Relaxed structures: P6222 NbGe2(10-10) on P4/nmm AgLaOS(001)

3 cells of NbGe2(10-10) on 6 of AgLaOS(001), with [1-21-3] along [100]; the film is strained by +1.8% and −3.9% in the plane and +0.7% along its normal. The learned potential PET-MAD placed the film on the substrate, for up to three pairs of terminations. DFT then relaxed up to 6 Å on each side of the interface, with the rest of the substrate held and the rest of the film rigid, and the same atoms of each slab alone.

The interface (24 Ag, 54 Ge, 24 La, 27 Nb, 24 O and 24 S atoms), relaxed in r2SCAN+rVV10:
177
Lattice="8.1043 0 0 0 12.1564 0 0 0 44.8" pbc="T T F"
Ag 0.002 4.048 7.098
Ag 4.054 4.048 7.098
Ag 0.002 8.1 7.098
Ag 4.054 8.1 7.098
Ag 0.002 12.152 7.098
Ag 4.054 12.152 7.098
S 4.042 2.021 8.301
S 8.094 2.021 8.301
S 4.042 6.073 8.301
S 8.094 6.073 8.301
S 4.042 10.125 8.301
S 8.094 10.125 8.301
La 2.024 0 9.95
La 6.076 0 9.95
La 2.024 4.052 9.95
La 6.076 4.052 9.95
La 2.024 8.104 9.95
La 6.076 8.104 9.95
O 4.051 -0.001 11.141
O 8.103 -0.001 11.141
O 4.051 4.051 11.141
O 8.103 4.051 11.141
O 4.051 8.103 11.141
O 8.103 8.103 11.141
O 2.026 2.026 11.167
O 6.078 2.026 11.167
O 2.026 6.078 11.167
O 6.078 6.078 11.167
O 2.026 10.13 11.167
O 6.078 10.13 11.167
La 0 2.026 12.396
La 4.052 2.026 12.396
La 0 6.078 12.396
La 4.052 6.078 12.396
La 0 10.13 12.396
La 4.052 10.13 12.396
S 2.026 0 13.931
S 6.078 0 13.931
S 2.026 4.052 13.931
S 6.078 4.052 13.931
S 2.026 8.104 13.931
S 6.078 8.104 13.931
Ag 0 0 15.669
Ag 4.052 0 15.669
Ag 2.026 2.026 15.669
Ag 6.078 2.026 15.669
Ag 0 4.052 15.669
Ag 4.052 4.052 15.669
Ag 2.026 6.078 15.669
Ag 6.078 6.078 15.669
Ag 0 8.104 15.669
Ag 4.052 8.104 15.669
Ag 2.026 10.13 15.669
Ag 6.078 10.13 15.669
S 0 2.026 17.407
S 4.052 2.026 17.407
S 0 6.078 17.407
S 4.052 6.078 17.407
S 0 10.13 17.407
S 4.052 10.13 17.407
La 2.026 0 18.943
La 6.078 0 18.943
La 2.026 4.052 18.943
La 6.078 4.052 18.943
La 2.026 8.104 18.943
La 6.078 8.104 18.943
O 2.046 2.022 20.132
O 4.028 8.102 20.141
O 6.085 2.019 20.23
O 0.01 4.06 20.159
O 4.088 4.053 20.155
O 2.032 6.089 20.19
O 6.096 6.055 20.19
O 0.009 8.101 20.164
O 2.004 10.117 20.199
O 6.062 10.152 20.184
O 8.083 12.145 20.181
O 4.041 12.151 20.178
La 0.058 2.046 21.367
La 4.047 2.034 21.407
La 0.024 6.072 21.439
La 4.063 6.085 21.399
La 4.012 10.119 21.405
La 8.085 10.1 21.41
S 6.021 8.136 22.685
S 2.222 4.022 22.801
S 1.887 0.027 22.92
S 1.937 8.018 23.167
S 6.523 3.893 23.255
S 5.518 12.146 23.301
Ag 2.044 2.128 24.473
Ag 5.591 9.799 24.548
Ag 7.252 1.582 24.553
Ag 2.519 5.717 24.586
Ag 6.066 6.806 24.698
Ag 0.745 11.074 24.785
Nb 1.734 8.352 25.543
Nb 4.503 0.18 25.553
Nb 7.02 4.267 25.576
Ge 4.585 4.897 26.102
Ge 4.186 7.913 26.244
Ge 7.426 8.932 26.188
Ge 1.388 3.903 26.326
Ge 6.875 11.962 26.449
Ge 2.07 0.578 26.514
Ge 0.289 6.372 26.667
Ge 3.109 10.309 26.697
Ge 5.652 2.317 26.819
Nb 0.058 1.969 27.726
Nb 3.219 2.579 27.746
Nb 2.761 5.992 27.665
Nb 5.972 6.643 27.742
Nb 5.524 10.024 27.707
Nb 0.635 10.728 27.764
Ge 4.399 0.219 28.441
Ge 7.064 4.312 28.427
Ge 1.686 8.341 28.422
Ge 4.589 4.644 29.101
Ge 4.153 8.005 29.127
Ge 7.319 8.672 29.127
Ge 1.897 0.607 29.215
Ge 1.437 3.964 29.153
Ge 6.871 12.045 29.191
Nb 5.726 2.269 29.795
Nb 0.333 6.322 29.827
Nb 3.036 10.369 29.823
Ge 0.118 1.976 30.592
Ge 3.23 2.591 30.579
Ge 2.838 6.01 30.576
Ge 5.924 6.63 30.575
Ge 5.535 10.049 30.583
Ge 0.533 10.664 30.602
Ge 4.378 0.243 31.243
Ge 7.08 4.295 31.243
Ge 1.677 8.347 31.243
Nb 1.882 0.573 32.019
Nb 1.47 3.963 32.022
Nb 4.584 4.625 32.019
Nb 4.172 8.015 32.022
Nb 7.285 8.677 32.019
Nb 6.873 12.067 32.022
Ge 5.731 2.27 32.782
Ge 0.329 6.322 32.782
Ge 3.03 10.374 32.782
Ge 0.11 1.932 33.501
Ge 3.249 2.607 33.498
Ge 2.811 5.984 33.501
Ge 5.95 6.66 33.498
Ge 5.513 10.036 33.501
Ge 0.547 10.712 33.498
Nb 4.376 0.243 34.095
Nb 7.078 4.295 34.095
Nb 1.675 8.348 34.095
Ge 1.895 0.505 34.938
Ge 1.461 4.032 34.934
Ge 4.596 4.557 34.938
Ge 4.163 8.084 34.934
Ge 7.297 8.609 34.938
Ge 6.864 12.136 34.934
Ge 5.729 2.268 35.792
Ge 0.326 6.32 35.792
Ge 3.027 10.372 35.792
Nb 0.157 2.003 36.292
Nb 3.196 2.534 36.292
Nb 2.858 6.055 36.292
Nb 5.898 6.586 36.292
Nb 5.559 10.107 36.292
Nb 0.495 10.638 36.292
Ge 4.378 0.241 37.04
Ge 7.08 4.293 37.04
Ge 1.677 8.345 37.04
Ge 6.934 0.182 37.771
Ge 1.824 0.305 37.772
Ge 1.532 4.234 37.771
Ge 4.525 4.357 37.772
Ge 4.233 8.287 37.771
Ge 7.227 8.409 37.772

The strained slab of P6222 NbGe2(10-10) alone (54 Ge and 27 Nb atoms), relaxed in r2SCAN+rVV10:
81
Lattice="8.1043 0 0 0 12.1564 0 0 0 25.6" pbc="T T F"
Nb 4.393 0.225 6.842
Nb 7.095 4.277 6.842
Nb 1.692 8.33 6.842
Ge 1.899 0.833 7.067
Ge 1.484 3.668 7.067
Ge 4.601 4.885 7.067
Ge 4.185 7.718 7.066
Ge 7.301 8.935 7.068
Ge 6.887 11.771 7.067
Ge 5.743 2.252 7.864
Ge 0.34 6.304 7.864
Ge 3.041 10.356 7.864
Nb 0.096 1.924 8.714
Nb 3.286 2.576 8.714
Nb 2.797 5.976 8.714
Nb 5.987 6.629 8.714
Nb 5.498 10.028 8.714
Nb 0.584 10.68 8.714
Ge 4.391 0.224 9.479
Ge 7.093 4.276 9.478
Ge 1.69 8.328 9.478
Ge 1.925 0.568 10.082
Ge 1.456 3.932 10.082
Ge 4.626 4.62 10.082
Ge 4.157 7.984 10.081
Ge 7.328 8.672 10.082
Ge 6.859 12.037 10.082
Nb 5.742 2.25 10.821
Nb 0.339 6.302 10.821
Nb 3.04 10.354 10.821
Ge 0.15 1.927 11.551
Ge 3.228 2.571 11.55
Ge 2.852 5.979 11.551
Ge 5.929 6.623 11.55
Ge 5.553 10.031 11.551
Ge 0.526 10.676 11.55
Ge 4.39 0.224 12.23
Ge 7.092 4.276 12.23
Ge 1.689 8.328 12.23
Nb 1.895 0.554 13.007
Nb 1.483 3.944 13.01
Nb 4.596 4.606 13.007
Nb 4.184 7.996 13.01
Nb 7.298 8.658 13.007
Nb 6.886 12.048 13.01
Ge 5.744 2.251 13.77
Ge 0.341 6.303 13.77
Ge 3.042 10.355 13.77
Ge 0.122 1.913 14.488
Ge 3.261 2.588 14.485
Ge 2.824 5.965 14.488
Ge 5.963 6.641 14.485
Ge 5.525 10.017 14.488
Ge 0.56 10.693 14.485
Nb 4.389 0.224 15.083
Nb 7.09 4.277 15.083
Nb 1.687 8.329 15.083
Ge 1.907 0.486 15.926
Ge 1.474 4.013 15.921
Ge 4.608 4.538 15.926
Ge 4.175 8.065 15.921
Ge 7.31 8.59 15.926
Ge 6.877 12.117 15.921
Ge 5.741 2.249 16.78
Ge 0.338 6.301 16.78
Ge 3.04 10.353 16.78
Nb 0.169 1.984 17.28
Nb 3.209 2.515 17.28
Nb 2.87 6.036 17.28
Nb 5.91 6.567 17.28
Nb 5.572 10.088 17.28
Nb 0.508 10.619 17.28
Ge 4.391 0.222 18.028
Ge 7.092 4.274 18.028
Ge 1.689 8.326 18.028
Ge 6.947 0.163 18.759
Ge 1.836 0.286 18.76
Ge 1.544 4.215 18.759
Ge 4.538 4.338 18.76
Ge 4.245 8.268 18.759
Ge 7.239 8.39 18.76

The interface (24 Ag, 54 Ge, 24 La, 27 Nb, 24 O and 24 S atoms), relaxed in r2SCAN+rVV10:
177
Lattice="8.1043 0 0 0 12.1564 0 0 0 44.8" pbc="T T F"
Ag 0.002 4.048 7.091
Ag 4.054 4.048 7.091
Ag 0.002 8.1 7.091
Ag 4.054 8.1 7.091
Ag 0.002 12.152 7.091
Ag 4.054 12.152 7.091
S 4.042 2.021 8.294
S 8.094 2.021 8.294
S 4.042 6.073 8.294
S 8.094 6.073 8.294
S 4.042 10.125 8.294
S 8.094 10.125 8.294
La 2.024 0 9.944
La 6.076 0 9.944
La 2.024 4.052 9.944
La 6.076 4.052 9.944
La 2.024 8.104 9.944
La 6.076 8.104 9.944
O 4.051 -0.001 11.134
O 8.103 -0.001 11.134
O 4.051 4.051 11.134
O 8.103 4.051 11.134
O 4.051 8.103 11.134
O 8.103 8.103 11.134
O 2.026 2.026 11.16
O 6.078 2.026 11.16
O 2.026 6.078 11.16
O 6.078 6.078 11.16
O 2.026 10.13 11.16
O 6.078 10.13 11.16
La 0 2.026 12.389
La 4.052 2.026 12.389
La 0 6.078 12.389
La 4.052 6.078 12.389
La 0 10.13 12.389
La 4.052 10.13 12.389
S 2.026 0 13.925
S 6.078 0 13.925
S 2.026 4.052 13.925
S 6.078 4.052 13.925
S 2.026 8.104 13.925
S 6.078 8.104 13.925
Ag 0 0 15.663
Ag 4.052 0 15.663
Ag 2.026 2.026 15.663
Ag 6.078 2.026 15.663
Ag 0 4.052 15.663
Ag 4.052 4.052 15.663
Ag 2.026 6.078 15.663
Ag 6.078 6.078 15.663
Ag 0 8.104 15.663
Ag 4.052 8.104 15.663
Ag 2.026 10.13 15.663
Ag 6.078 10.13 15.663
S 0 2.026 17.401
S 4.052 2.026 17.401
S 0 6.078 17.401
S 4.052 6.078 17.401
S 0 10.13 17.401
S 4.052 10.13 17.401
La 2.026 0 18.936
La 6.078 0 18.936
La 2.026 4.052 18.936
La 6.078 4.052 18.936
La 2.026 8.104 18.936
La 6.078 8.104 18.936
O 0.012 4.035 20.147
O 4.061 4.035 20.116
O 2.026 6.079 20.138
O 6.084 6.08 20.13
O 0 8.118 20.129
O 4.04 8.121 20.129
O 0.004 0.012 20.231
O 4.052 0.001 20.227
O 2.029 1.995 20.2
O 6.091 2.008 20.214
O 2.022 10.153 20.203
O 6.071 10.165 20.178
La 0.013 2.064 21.424
La 4.059 2.053 21.4
La 0.009 6.089 21.381
La 4.057 6.084 21.383
La 4.039 10.099 21.441
La 8.083 10.106 21.375
S 2.098 4.006 22.789
S 6.12 4.228 22.839
S 6.062 8.147 22.751
S 2.023 8.037 22.927
S 2.198 11.946 23.446
S 6.164 12.14 23.393
Ag 6.076 2.324 24.309
Ag 1.944 5.915 24.414
Ag 6.201 6.259 24.466
Ag 0.9 9.743 24.48
Ag 3.176 3.157 24.812
Ag 5.27 9.12 24.837
Ge 2.516 11.755 25.729
Ge 6.059 0.241 25.809
Ge 0.024 7.442 25.776
Ge 3.017 8.607 25.822
Ge 0.504 4.471 26.033
Ge 5.29 3.81 26.145
Ge 4.254 6.198 26.427
Ge 1.53 1.933 26.525
Ge 7.029 10.15 26.509
Nb 4.08 1.655 27.288
Nb 7.177 2.381 27.336
Nb 4.519 10.582 27.317
Nb 6.664 5.736 27.409
Nb 1.844 6.447 27.379
Nb 1.356 9.864 27.374
Ge 0.211 0.038 27.989
Ge 2.891 4.042 28.005
Ge 5.631 8.162 27.996
Ge 8.093 7.809 28.698
Ge 3.172 8.486 28.714
Ge 5.87 0.362 28.772
Ge 5.379 3.729 28.827
Ge 0.444 4.422 28.768
Ge 2.686 11.856 28.763
Nb 1.58 2.065 29.449
Nb 4.265 6.112 29.424
Nb 6.962 10.157 29.44
Ge 4.07 1.739 30.166
Ge 7.186 2.354 30.173
Ge 6.774 5.821 30.194
Ge 1.766 6.426 30.182
Ge 1.369 9.846 30.169
Ge 4.461 10.474 30.161
Ge 0.225 0.024 30.821
Ge 2.918 4.092 30.837
Ge 5.622 8.144 30.823
Nb 5.83 0.362 31.632
Nb 5.418 3.752 31.635
Nb 0.427 4.414 31.632
Nb 0.015 7.804 31.635
Nb 3.128 8.466 31.632
Nb 2.717 11.856 31.635
Ge 1.573 2.06 32.36
Ge 4.275 6.113 32.36
Ge 6.976 10.165 32.36
Ge 4.067 1.707 33.114
Ge 7.185 2.41 33.113
Ge 6.769 5.76 33.114
Ge 1.782 6.462 33.113
Ge 1.366 9.812 33.114
Ge 4.484 10.514 33.113
Nb 0.22 0.032 33.734
Nb 2.922 4.085 33.734
Nb 5.623 8.137 33.734
Ge 5.859 0.339 34.586
Ge 5.389 3.781 34.583
Ge 0.456 4.391 34.586
Ge 8.09 7.833 34.583
Ge 3.158 8.443 34.586
Ge 2.688 11.885 34.583
Ge 1.568 2.058 35.094
Ge 4.27 6.111 35.094
Ge 6.971 10.163 35.094
Nb 4.052 1.731 35.931
Nb 7.188 2.387 35.934
Nb 6.753 5.784 35.931
Nb 1.785 6.439 35.934
Nb 1.351 9.836 35.931
Nb 4.487 10.491 35.934
Ge 0.225 0.038 36.796
Ge 2.926 4.09 36.796
Ge 5.628 8.142 36.796
Ge 5.679 0.27 37.557
Ge 5.585 3.85 37.567
Ge 0.276 4.322 37.557
Ge 0.182 7.902 37.567
Ge 2.978 8.374 37.557
Ge 2.883 11.954 37.567
Nb 1.578 2.061 37.757
Nb 4.279 6.113 37.757
Nb 6.981 10.165 37.757

The strained slab of P6222 NbGe2(10-10) alone (54 Ge and 27 Nb atoms), relaxed in r2SCAN+rVV10:
81
Lattice="8.1043 0 0 0 12.1564 0 0 0 25.6" pbc="T T F"
Ge 5.968 0.394 6.867
Ge 5.27 3.754 6.871
Ge 0.566 4.447 6.867
Ge 7.971 7.806 6.871
Ge 3.267 8.499 6.867
Ge 2.569 11.858 6.871
Ge 1.568 2.075 7.495
Ge 4.269 6.127 7.495
Ge 6.971 10.179 7.495
Nb 4.037 1.722 8.288
Nb 7.203 2.426 8.289
Nb 6.739 5.774 8.288
Nb 1.8 6.478 8.289
Nb 1.336 9.826 8.288
Nb 4.502 10.53 8.289
Ge 0.217 0.048 8.881
Ge 2.919 4.1 8.881
Ge 5.62 8.152 8.881
Ge 5.863 0.369 9.66
Ge 5.378 3.779 9.661
Ge 0.46 4.421 9.66
Ge 8.079 7.831 9.661
Ge 3.161 8.473 9.66
Ge 2.676 11.883 9.661
Nb 1.568 2.074 10.418
Nb 4.269 6.126 10.418
Nb 6.971 10.178 10.418
Ge 4.075 1.767 11.104
Ge 7.164 2.38 11.104
Ge 6.777 5.819 11.104
Ge 1.761 6.432 11.104
Ge 1.374 9.871 11.104
Ge 4.462 10.484 11.104
Ge 0.217 0.048 11.767
Ge 2.919 4.101 11.767
Ge 5.62 8.153 11.767
Nb 5.825 0.377 12.573
Nb 5.413 3.767 12.575
Nb 0.422 4.429 12.573
Nb 0.01 7.819 12.575
Nb 3.124 8.482 12.573
Nb 2.712 11.871 12.575
Ge 1.569 2.076 13.3
Ge 4.27 6.128 13.3
Ge 6.971 10.18 13.3
Ge 4.062 1.723 14.055
Ge 7.18 2.425 14.054
Ge 6.764 5.775 14.055
Ge 1.777 6.478 14.054
Ge 1.361 9.827 14.055
Ge 4.479 10.53 14.054
Nb 0.215 0.048 14.675
Nb 2.917 4.1 14.675
Nb 5.618 8.152 14.675
Ge 5.854 0.354 15.527
Ge 5.384 3.796 15.523
Ge 0.451 4.407 15.527
Ge 8.085 7.848 15.523
Ge 3.153 8.459 15.527
Ge 2.683 11.9 15.523
Ge 1.564 2.074 16.035
Ge 4.265 6.126 16.035
Ge 6.966 10.178 16.035
Nb 4.047 1.747 16.871
Nb 7.183 2.402 16.874
Nb 6.748 5.799 16.871
Nb 1.78 6.454 16.874
Nb 1.346 9.851 16.871
Nb 4.482 10.506 16.874
Ge 0.22 0.053 17.737
Ge 2.922 4.106 17.737
Ge 5.623 8.158 17.737
Ge 5.674 0.285 18.498
Ge 5.58 3.866 18.508
Ge 0.271 4.338 18.498
Ge 0.177 7.918 18.508
Ge 2.973 8.39 18.498
Ge 2.878 11.97 18.508
Nb 1.573 2.076 18.697
Nb 4.274 6.128 18.697
Nb 6.976 10.181 18.697
